Relaxed surfaces of Li4Ni3Mn5O16 (P2/m)

Miller indices refer to the conventional cell with roughly a = 5.8 Å, b = 5.7 Å, c = 8.1 Å, beta = 90.3°. A slab's termination, or an adsorbate's site, needn't be the most stable one. Unless it was free, the lattice is the bulk crystal's, which may come from another functional.

A (001) slab (8 Li, 10 Mn, 6 Ni and 32 O atoms, net moment 30.1 μB), relaxed in r2SCAN with the first 21 atoms held:
56
Lattice="5.6763 0 0 0 5.697 0 0 0 29.7704" pbc="T T F"
Li 2.838 4.293 12.366
O 1.255 1.43 13.178
O 4.422 1.43 13.178
Ni 0 0 13.357
Ni 0 2.848 13.357
O 1.255 4.267 13.536
O 4.422 4.267 13.536
Li 2.838 1.404 14.347
O 0 3.024 15.423
O 0 5.544 15.447
O 2.838 5.518 15.437
Mn 1.402 4.289 15.452
Mn 4.275 4.289 15.452
O 2.838 2.98 15.563
Li 0 1.472 16.537
O 1.541 4.259 17.324
O 4.136 4.259 17.324
Ni 2.838 0.062 17.498
Mn 2.838 2.911 17.498
O 1.541 1.562 17.673
O 4.136 1.562 17.673
O 0 2.984 7.046
O 2.838 5.339 7.124
O 0 5.379 7.155
O 2.838 2.879 7.348
Mn 1.377 4.179 7.286
Mn 4.299 4.179 7.286
Li 0 1.372 8.068
O 1.534 4.152 9.086
O 4.142 4.152 9.086
Mn 2.838 2.76 9.21
Ni 2.838 5.653 9.204
O 1.527 1.447 9.382
O 4.149 1.447 9.382
Li 0 4.241 10.222
O 2.838 2.711 11.162
O 0 0.157 11.271
O 2.838 0.181 11.265
Mn 1.401 1.412 11.26
Mn 4.275 1.412 11.26
O 0 2.678 11.296
Li 0 4.374 18.454
O 2.838 2.846 19.416
O 0 0.308 19.526
O 2.838 0.317 19.636
Mn 1.403 1.556 19.551
Mn 4.273 1.556 19.551
O 0 2.825 19.563
Li 2.838 4.26 20.672
Ni 0 0.136 21.544
O 1.256 1.604 21.458
O 4.421 1.604 21.458
Ni 0 3.095 21.571
O 1.204 4.48 21.763
O 4.472 4.48 21.763
Li 2.838 0.643 21.938

A (001) slab (8 Li, 10 Mn, 6 Ni and 32 O atoms, net moment 32.1 μB), relaxed in r2SCAN with the first 25 atoms held:
56
Lattice="5.6763 0 0 0 5.697 0 0 0 30.0591" pbc="T T F"
Ni 0 0 11.456
Ni 0 2.848 11.456
O 1.255 4.267 11.635
O 4.422 4.267 11.635
Li 2.838 1.404 12.447
O 0 3.024 13.522
O 0 5.544 13.546
O 2.838 5.518 13.536
Mn 1.402 4.289 13.551
Mn 4.275 4.289 13.551
O 2.838 2.98 13.662
Li 0 1.472 14.636
O 1.541 4.259 15.423
O 4.136 4.259 15.423
Ni 2.838 0.062 15.597
Mn 2.838 2.911 15.597
O 1.541 1.562 15.772
O 4.136 1.562 15.772
Li 0 4.35 16.559
O 2.838 2.842 17.533
O 0 0.277 17.649
Mn 1.402 1.533 17.644
Mn 4.275 1.533 17.644
O 2.838 0.303 17.659
O 0 2.798 17.673
O 1.664 4.258 7.251
O 4.012 4.258 7.251
Ni 2.838 5.664 7.405
O 1.607 1.422 7.499
O 4.069 1.422 7.499
Mn 2.838 2.932 7.483
Li 0 4.278 8.143
O 2.838 2.716 9.32
O 0 0.146 9.374
O 2.838 0.176 9.411
Mn 1.387 1.397 9.355
Mn 4.289 1.397 9.355
O 0 2.666 9.353
Li 2.838 4.297 10.492
O 1.249 1.433 11.282
O 4.427 1.433 11.282
Li 2.838 4.378 18.703
O 1.302 1.607 19.547
O 4.375 1.607 19.547
Ni 0 0.108 19.703
Ni 0 2.922 19.717
O 1.297 4.277 19.91
O 4.379 4.277 19.91
Li 2.838 1.576 20.713
Mn 1.462 4.365 21.69
Mn 4.214 4.365 21.69
O 2.838 5.588 21.828
O 2.838 3.162 21.944
O 0 5.594 21.863
O 0 3.175 21.984
Li 0 1.513 22.556

A (110) slab (12 Li, 15 Mn, 9 Ni and 48 O atoms, net moment 45.7 μB), relaxed in r2SCAN with the first 28 atoms held:
84
Lattice="8.0421 0 0 0.0884 8.2834 0 0 0 25.4674" pbc="T T F"
Li 1.043 3.191 11.161
Li 5.133 7.304 11.186
O 5.912 2.1 12.018
O 4.105 3.987 12.029
O 1.982 6.237 12.064
O 0.216 8.125 12.056
Ni 2.018 0.021 12.166
Mn 4.027 2.116 12.168
Ni 6.083 4.163 12.166
Mn 0.097 6.21 12.165
O 3.908 0.202 12.277
O 2.142 2.089 12.268
O 8.062 4.339 12.304
O 6.254 6.226 12.315
Li 7.033 1.023 13.147
Li 3.081 5.135 13.172
O 3.928 2.132 14.047
O 2.137 0.221 14.054
O 6.23 4.359 14.142
O 8.052 6.119 14.108
Ni 4.036 0.043 14.177
Mn 2.049 2.137 14.153
O 0.108 2.25 14.246
O 1.93 4.01 14.211
Mn 0.059 4.184 14.177
Mn 6.111 6.231 14.2
O 4.232 6.237 14.307
O 6.023 8.148 14.299
Li 5.819 3.708 7.811
Li 1.699 7.962 7.798
O 7.996 3.821 7.915
O 1.78 2.02 8.014
O 5.939 6.372 8.04
Ni 1.958 4.061 8.134
O 4.199 8.062 8.051
O 7.867 0.118 8.224
O 6.091 1.866 8.24
O 4.035 4.344 8.225
Ni 6.059 8.234 8.177
Mn 0.036 2.073 8.261
O 2.229 6.182 8.271
Mn 4.153 6.27 8.3
Li 3.089 1.096 9.111
Li 7.215 5.231 9.051
O 7.906 2.064 10.07
O 5.928 3.952 10.088
Mn 4.054 4.116 10.135
O 2.182 4.294 10.086
O 4.013 6.062 10.117
O 6.112 0.17 10.154
Mn 6.027 2.04 10.157
O 4.107 2.21 10.23
Mn 2.052 6.187 10.178
O 2.016 8.085 10.226
Ni 8.106 8.261 10.16
O 0.203 6.191 10.282
Li 5.062 3.243 15.151
Li 1.107 7.36 15.173
O 1.924 2.135 16.029
O 7.913 0.26 16.12
O 0.127 4.042 16.063
O 6.023 6.266 16.081
O 4.234 8.173 16.076
Ni 6.052 0.063 16.169
Mn 0.053 2.129 16.19
O 6.184 2.171 16.236
Ni 2.064 4.197 16.203
Mn 4.152 6.296 16.207
O 4.02 4.369 16.291
O 2.242 6.254 16.258
Li 3.01 1.078 17.349
Li 7.121 5.229 17.396
O 6.175 0.288 18.023
O 7.954 1.992 18.035
Mn 6.009 2.199 18.026
Ni 0.034 0.072 18.116
Mn 4.095 4.21 18.087
O 4.022 6.151 18.068
Mn 2.032 6.371 18.06
O 4.199 2.361 18.171
O 2.239 4.441 18.172
O 0.255 6.507 18.237
O 5.927 4.005 18.318
O 1.951 8.158 18.299

A (100) slab (8 Li, 10 Mn, 6 Ni and 32 O atoms, net moment 30 μB), relaxed in r2SCAN with the first 22 atoms held:
56
Lattice="5.6763 0 0 0 8.2838 0 0 0 25.6726" pbc="T T F"
O 1.541 4.253 11.339
O 4.136 4.253 11.339
Li 2.838 0.926 11.447
Li 0 3.116 11.413
Mn 1.402 6.125 11.397
Mn 4.275 6.125 11.397
O 1.255 8.041 11.404
O 4.422 8.041 11.404
O 2.838 6.121 12.626
O 0 6.11 12.652
Ni 2.838 4.056 12.836
Ni 0 8.198 12.836
O 0 2.002 13.02
O 2.838 1.991 13.046
Li 2.838 7.186 14.225
O 1.255 0.072 14.269
O 4.422 0.072 14.269
Mn 1.402 1.987 14.276
Mn 4.275 1.987 14.276
O 1.541 3.859 14.334
O 4.136 3.859 14.334
Li 0 4.996 14.26
Ni 0 0.192 7.248
O 0 2.057 7.302
O 2.838 1.891 7.405
O 1.284 0.073 8.632
O 4.392 0.073 8.632
Mn 1.447 2.074 8.555
Mn 4.23 2.074 8.555
O 1.522 3.89 8.667
O 4.154 3.89 8.667
Li 0 4.859 8.822
Li 2.838 7.382 8.804
O 0 1.891 9.866
O 2.838 2.159 9.9
Mn 2.838 4.074 9.933
Ni 0 8.232 9.998
O 2.838 6.026 10.084
O 0 6.249 10.103
O 0 1.876 15.559
O 2.838 2.076 15.578
Mn 2.838 4.041 15.712
Ni 0 8.146 15.675
O 2.838 5.909 15.773
O 0 6.162 15.795
Li 2.838 0.667 16.84
Li 0 3.17 16.912
O 1.319 7.961 16.932
O 4.358 7.961 16.932
O 1.557 4.13 17.111
O 4.119 4.13 17.111
Mn 1.371 6.175 17.121
Mn 4.305 6.175 17.121
O 0 6.038 18.289
O 2.838 6.172 18.345
Ni 2.838 4.321 18.487
